Relaxed crystal structures

SrGeV2O8 (C2/m), relaxed in r2SCAN:
{"group": "C2/m", "cell": {"a": 8.368, "b": 5.515, "c": 7.155, "beta": 92.84}, "sites": [["Sr", "2a", 0, 0, 0], ["Ge", "2c", 0, 0, 0.5], ["V", "4i", 0.3697, 0, 0.7102], ["O", "4i", 0.2214, 0, 0.5422], ["O", "4i", 0.3025, 0, 0.9228], ["O", "8j", 0.0161, 0.2351, 0.3101]]}
